Relaxed crystal structures

Li2SeCl6 (P-31m), relaxed in r2SCAN+rVV10:
{"group": "P-31m", "cell": {"a": 6.209, "c": 5.868}, "sites": [["Li", "2c", "1/3", "2/3", 0], ["Se", "1a", 0, 0, 0], ["Cl", "6k", 0.3197, 0, 0.2357]]}

Hg2SnCl6 (C2/m), relaxed in r2SCAN+rVV10:
{"group": "C2/m", "cell": {"a": 10.42, "b": 7.238, "c": 8.136, "beta": 121.18}, "sites": [["Sn", "2a", 0, 0, 0], ["Hg", "4i", 0.4194, 0, 0.3168], ["Cl", "4i", 0.2289, 0, 0.9693], ["Cl", "8j", 0.1139, 0.2331, 0.2487]]}

Hg2HfCl6 (C2/m), relaxed in r2SCAN+rVV10:
{"group": "C2/m", "cell": {"a": 10.27, "b": 7.264, "c": 8.267, "beta": 120.95}, "sites": [["Hf", "2a", 0, 0, 0], ["Hg", "4i", 0.4266, 0, 0.3198], ["Cl", "4i", 0.2337, 0, 0.9762], ["Cl", "8j", 0.1118, 0.2337, 0.2452]]}

Hg2HfCl6 (P312), relaxed in r2SCAN+rVV10:
{"group": "P312", "cell": {"a": 6.341, "c": 8.299}, "sites": [["Hf", "1a", 0, 0, 0], ["Hg", "2h", "1/3", "2/3", 0.3447], ["Cl", "6l", 0.3261, 0.0195, 0.1697]]}

Hg2SnCl6 (R-3), relaxed in r2SCAN+rVV10:
{"group": "R-3", "cell": {"a": 9.369, "c": 9.432}, "sites": [["Sn", "3a", 0, 0, 0], ["Hg", "6c", 0, 0, 0.3646], ["Cl", "18f", 0.1753, 0.2309, 0.1569]]}

Hg2HfCl6 (I-4), relaxed in r2SCAN+rVV10:
{"group": "I-4", "cell": {"a": 6.901, "c": 11.898}, "sites": [["Hf", "2a", 0, 0, 0], ["Hg", "4f", 0, 0.5, 0.143], ["Cl", "4e", 0, 0, 0.2026], ["Cl", "8g", 0.3055, 0.1895, 0.0122]]}

Hg2SnCl6 (I-4), relaxed in r2SCAN+rVV10:
{"group": "I-4", "cell": {"a": 6.935, "c": 11.732}, "sites": [["Sn", "2a", 0, 0, 0], ["Hg", "4f", 0, 0.5, 0.1414], ["Cl", "4e", 0, 0, 0.2037], ["Cl", "8g", 0.3008, 0.1957, 0.0113]]}

Hg2SnCl6 (P1), relaxed in r2SCAN+rVV10:
{"group": "P1", "cell": {"a": 6.969, "b": 7.177, "c": 6.966, "alpha": 62.59, "beta": 58.76, "gamma": 73.39}, "sites": [["Hg", "1a", 0, 0, 0], ["Hg", "1a", 0.3477, 0.2034, 0.6571], ["Sn", "1a", 0.405, 0.7706, 0.3446], ["Cl", "1a", 0.1986, 0.6072, 0.2791], ["Cl", "1a", 0.2046, 0.6056, 0.7784], ["Cl", "1a", 0.1778, 0.092, 0.3249], ["Cl", "1a", 0.6692, 0.4313, 0.3581], ["Cl", "1a", 0.6687, -0.0803, 0.9155], ["Cl", "1a", 0.6659, -0.1133, 0.4174]]}

Hg2SnCl6 (R3m), relaxed in r2SCAN:
{"group": "R3m", "cell": {"a": 7.176, "c": 18.663}, "sites": [["Hg", "3a", 0, 0, 0], ["Hg", "3a", 0, 0, 0.1378], ["Sn", "3a", 0, 0, 0.3399], ["Cl", "9b", 0.1651, 0.8349, 0.4031], ["Cl", "9b", 0.1783, 0.8217, 0.9149]]}

Hg2SnCl6 (C2/m), relaxed in r2SCAN:
{"group": "C2/m", "cell": {"a": 9.318, "b": 10.162, "c": 6.829, "beta": 121.82}, "sites": [["Sn", "2a", 0, 0, 0], ["Hg", "4g", 0, 0.3735, 0], ["Cl", "4i", 0.2918, 0, 0.2988], ["Cl", "8j", 0.9489, 0.176, 0.2101]]}

Hg2SnCl6 (C2/m), relaxed in r2SCAN:
{"group": "C2/m", "cell": {"a": 8.229, "b": 10.009, "c": 6.236, "beta": 104.12}, "sites": [["Sn", "2a", 0, 0, 0], ["Hg", "4h", 0, 0.3706, 0.5], ["Cl", "4i", 0.2611, 0, 0.9028], ["Cl", "8j", 0.8826, 0.1762, 0.7192]]}

Hg2SnCl6 (C2/m), relaxed in r2SCAN+rVV10:
{"group": "C2/m", "cell": {"a": 8.01, "b": 10.063, "c": 6.099, "beta": 103.08}, "sites": [["Sn", "2a", 0, 0, 0], ["Hg", "4h", 0, 0.3718, 0.5], ["Cl", "4i", 0.2661, 0, 0.8911], ["Cl", "8j", 0.8794, 0.1758, 0.7203]]}

Hg2SnCl6 (P-1), relaxed in r2SCAN:
{"group": "P-1", "cell": {"a": 6.33, "b": 6.294, "c": 6.395, "alpha": 100.74, "beta": 99.66, "gamma": 100.07}, "sites": [["Hg", "2i", 0.3756, 0.6183, 0.4194], ["Sn", "1a", 0, 0, 0], ["Cl", "2i", 0.0715, 0.6668, 0.7853], ["Cl", "2i", 0.2132, 0.9402, 0.3529], ["Cl", "2i", 0.3304, 0.2191, 0.951]]}
